Relaxed surfaces of Na2AgSn2 (I41/amd)

Miller indices refer to the conventional cell with roughly a = 4.9 Å, c = 21.5 Å. A slab's termination, or an adsorbate's site, needn't be the most stable one. Unless it was free, the lattice is the bulk crystal's, which may come from another functional.

A (101) slab (4 Ag, 8 Na and 8 Sn atoms), relaxed in r2SCAN+rVV10 with the first 8 atoms held:
20
Lattice="4.7601 0 0 -2.3801 10.9829 0 0 0 23.622" pbc="T T F"
Na 1.19 3.609 10.403
Sn -1.19 5.664 10.859
Ag 1.19 7.335 11.23
Na -1.19 8.843 11.565
Na 3.57 0.077 12.057
Ag 1.19 1.585 12.392
Sn 3.57 3.256 12.763
Na 1.19 5.31 13.219
Na 3.57 0.988 7.394
Ag 1.191 2.817 7.892
Sn 3.57 4.199 8.256
Na 1.189 6.45 8.251
Sn 1.191 9.517 9.307
Sn 1.19 0.371 9.595
Sn 1.19 8.549 14.027
Sn -1.191 10.386 14.315
Na 1.191 2.47 15.371
Sn 3.57 4.72 15.366
Ag 1.189 6.103 15.73
Na -1.19 7.932 16.228

A (101) slab (4 Ag, 8 Na and 8 Sn atoms), relaxed in r2SCAN+rVV10 with the first 13 atoms held:
20
Lattice="4.7601 0 0 -2.3801 10.9829 0 0 0 23.622" pbc="T T F"
Na 3.57 0.988 6.144
Ag 1.191 2.817 6.642
Sn 3.57 4.199 7.006
Na 1.189 6.45 7.001
Sn 1.191 9.517 8.057
Sn 1.19 0.371 8.345
Na 1.19 3.609 9.153
Sn -1.19 5.664 9.609
Ag 1.19 7.335 9.98
Na -1.19 8.843 10.315
Na 3.57 0.077 10.807
Ag 1.19 1.585 11.142
Sn 3.57 3.256 11.513
Na 1.19 5.226 11.794
Sn 1.19 8.554 12.747
Sn -1.191 10.395 13.064
Sn 3.57 4.763 14.042
Na 1.191 2.508 14.091
Ag 1.189 6.133 14.321
Na -1.19 7.932 14.963

A (101) slab with CO2H added as an adsorbate (8 Ag, 1 C, 1 H, 16 Na, 2 O and 16 Sn atoms), relaxed in r2SCAN+rVV10 with the first 26 atoms held:
44
Lattice="9.5203 0 0 -2.3801 10.9829 0 0 0 23.622" pbc="T T F"
Na 3.57 0.988 6.144
Na 8.331 0.988 6.144
Ag 1.191 2.817 6.642
Ag 5.951 2.817 6.642
Sn 3.57 4.199 7.006
Sn 8.33 4.199 7.006
Na 1.189 6.45 7.001
Na 5.949 6.45 7.001
Sn 1.191 9.517 8.057
Sn 5.951 9.517 8.057
Sn 1.19 0.371 8.345
Sn 5.95 0.371 8.345
Na 1.19 3.609 9.153
Na 5.95 3.609 9.153
Sn -1.19 5.664 9.609
Sn 3.57 5.664 9.609
Ag 1.19 7.335 9.98
Ag 5.95 7.335 9.98
Na -1.19 8.843 10.315
Na 3.57 8.843 10.315
Na 3.57 0.077 10.807
Na 8.33 0.077 10.807
Ag 1.19 1.585 11.142
Ag 5.95 1.585 11.142
Sn 3.57 3.256 11.513
Sn 8.33 3.256 11.513
Na 1.176 5.215 11.821
Na 5.962 5.216 11.822
Sn 1.163 8.568 12.749
Sn 5.978 8.566 12.734
Sn -1.194 10.395 13.033
Sn 3.568 10.353 13.029
Sn 3.567 4.936 14.037
Sn 8.329 4.761 14.093
Na 6.181 2.28 14.162
Na 1.195 2.404 14.285
Ag 1.133 6.199 14.332
Ag 6.005 6.21 14.334
Na -1.183 8.002 15.022
Na 3.567 8.01 15.034
C 3.763 3.214 15.499
O 2.971 2.321 15.723
H 5.464 3.963 15.944
O 4.988 3.128 16.136

A (101) slab with CO2H added as an adsorbate (8 Ag, 1 C, 1 H, 16 Na, 2 O and 16 Sn atoms), relaxed in r2SCAN+rVV10 with the first 26 atoms held:
44
Lattice="9.5203 0 0 -2.3801 10.9829 0 0 0 23.622" pbc="T T F"
Na 3.57 0.988 6.144
Na 8.331 0.988 6.144
Ag 1.191 2.817 6.642
Ag 5.951 2.817 6.642
Sn 3.57 4.199 7.006
Sn 8.33 4.199 7.006
Na 1.189 6.45 7.001
Na 5.949 6.45 7.001
Sn 1.191 9.517 8.057
Sn 5.951 9.517 8.057
Sn 1.19 0.371 8.345
Sn 5.95 0.371 8.345
Na 1.19 3.609 9.153
Na 5.95 3.609 9.153
Sn -1.19 5.664 9.609
Sn 3.57 5.664 9.609
Ag 1.19 7.335 9.98
Ag 5.95 7.335 9.98
Na -1.19 8.843 10.315
Na 3.57 8.843 10.315
Na 3.57 0.077 10.807
Na 8.33 0.077 10.807
Ag 1.19 1.585 11.142
Ag 5.95 1.585 11.142
Sn 3.57 3.256 11.513
Sn 8.33 3.256 11.513
Na 5.951 5.22 11.776
Na 1.194 5.292 11.883
Sn 1.179 8.537 12.727
Sn 5.947 8.567 12.779
Sn -1.173 10.36 13.055
Sn 3.546 10.356 13.068
Sn 3.551 4.826 13.98
Sn 8.355 4.869 13.98
Na 1.19 2.513 14.098
Na 5.957 2.525 14.08
Ag 5.938 6.158 14.286
Ag 1.177 6.223 14.52
Na -1.268 8.048 15.277
Na 3.603 8.017 15.264
O 1.945 7.339 16.516
O -0.167 7.769 17.138
C 1.052 7.699 17.343
H 1.423 7.973 18.351
